Relaxed surfaces of YVO4 (I41/amd)

Miller indices refer to the conventional cell with roughly a = 7.1 Å, c = 6.3 Å. A slab's termination, or an adsorbate's site, needn't be the most stable one. Unless it was free, the lattice is the bulk crystal's, which may come from another functional.

A (001) slab (32 O, 8 V and 8 Y atoms), relaxed in r2SCAN+rVV10:
48
Lattice="7.1037 0 0 0 7.1037 0 0 0 28.4607" pbc="T T F"
O 1.336 5.328 7.751
O 5.768 5.328 7.751
V 0 5.328 8.668
Y 3.552 1.776 8.97
O 3.552 3.884 9.184
O 3.552 6.772 9.184
O 0 3.887 9.861
O 0 6.769 9.861
V 3.552 5.328 10.088
Y 0 1.776 10.607
O 2.264 1.776 10.757
O 4.84 1.776 10.757
O 2.277 5.328 11.259
O 4.826 5.328 11.259
Y 0 5.328 11.695
V 3.552 1.776 11.933
O 0 0.47 12.51
O 0 3.082 12.51
O 3.552 0.482 12.992
O 3.552 3.07 12.992
Y 3.552 5.328 13.245
V 0 1.776 13.619
O 1.34 5.328 13.799
O 5.763 5.328 13.799
O 1.34 1.776 14.662
O 5.763 1.776 14.662
V 0 5.328 14.842
Y 3.552 1.776 15.216
O 3.552 4.034 15.469
O 3.552 6.622 15.469
O 0 4.022 15.95
O 0 6.633 15.95
V 3.552 5.328 16.528
Y 0 1.776 16.766
O 2.277 1.776 17.201
O 4.826 1.776 17.201
O 2.264 5.328 17.703
O 4.84 5.328 17.703
Y 0 5.328 17.854
V 3.552 1.776 18.372
O 0 0.335 18.6
O 0 3.217 18.6
O 3.552 0.332 19.276
O 3.552 3.22 19.276
Y 3.552 5.328 19.491
V 0 1.776 19.793
O 1.336 1.776 20.709
O 5.768 1.776 20.709

A (001) slab (48 O, 12 V and 12 Y atoms), relaxed in r2SCAN+rVV10 with the first 24 atoms held:
72
Lattice="7.1037 0 0 0 7.1037 0 0 0 34.7354" pbc="T T F"
O 1.311 1.776 14.536
O 5.793 1.776 14.536
Y 3.552 1.776 15.015
V 0 5.328 15.015
O 3.552 4.017 15.493
O 3.552 6.639 15.493
O 0 4.017 16.105
O 0 6.639 16.105
Y 0 1.776 16.583
V 3.552 5.328 16.583
O 2.241 1.776 17.062
O 4.863 1.776 17.062
O 2.241 5.328 17.673
O 4.863 5.328 17.673
V 3.552 1.776 18.152
Y 0 5.328 18.152
O 0 0.465 18.631
O 0 3.087 18.631
O 3.552 0.465 19.242
O 3.552 3.087 19.242
V 0 1.776 19.721
Y 3.552 5.328 19.721
O 1.311 5.328 20.199
O 5.793 5.328 20.199
O 1.337 5.328 7.714
O 5.766 5.328 7.714
V 0 5.328 8.633
Y 3.552 1.776 8.927
O 3.552 3.879 9.258
O 3.552 6.777 9.258
O 0 3.891 9.816
O 0 6.764 9.816
V 3.552 5.328 10.169
Y 0 1.776 10.499
O 2.259 1.776 10.713
O 4.844 1.776 10.713
O 2.272 5.328 11.33
O 4.832 5.328 11.33
Y 0 5.328 11.719
V 3.552 1.776 11.872
O 0 0.46 12.398
O 0 3.092 12.398
O 3.552 0.484 12.945
O 3.552 3.068 12.945
Y 3.552 5.328 13.376
V 0 1.776 13.478
O 1.321 5.328 13.927
O 5.783 5.328 13.927
O 1.321 1.776 20.808
O 5.783 1.776 20.808
V 0 5.328 21.258
Y 3.552 1.776 21.359
O 3.552 4.036 21.79
O 3.552 6.62 21.79
O 0 4.012 22.338
O 0 6.644 22.338
V 3.552 5.328 22.863
Y 0 1.776 23.017
O 2.272 1.776 23.406
O 4.832 1.776 23.406
O 2.259 5.328 24.022
O 4.844 5.328 24.022
Y 0 5.328 24.236
V 3.552 1.776 24.567
O 0 0.34 24.919
O 0 3.212 24.919
O 3.552 0.327 25.477
O 3.552 3.225 25.477
Y 3.552 5.328 25.808
V 0 1.776 26.103
O 1.337 1.776 27.021
O 5.766 1.776 27.021
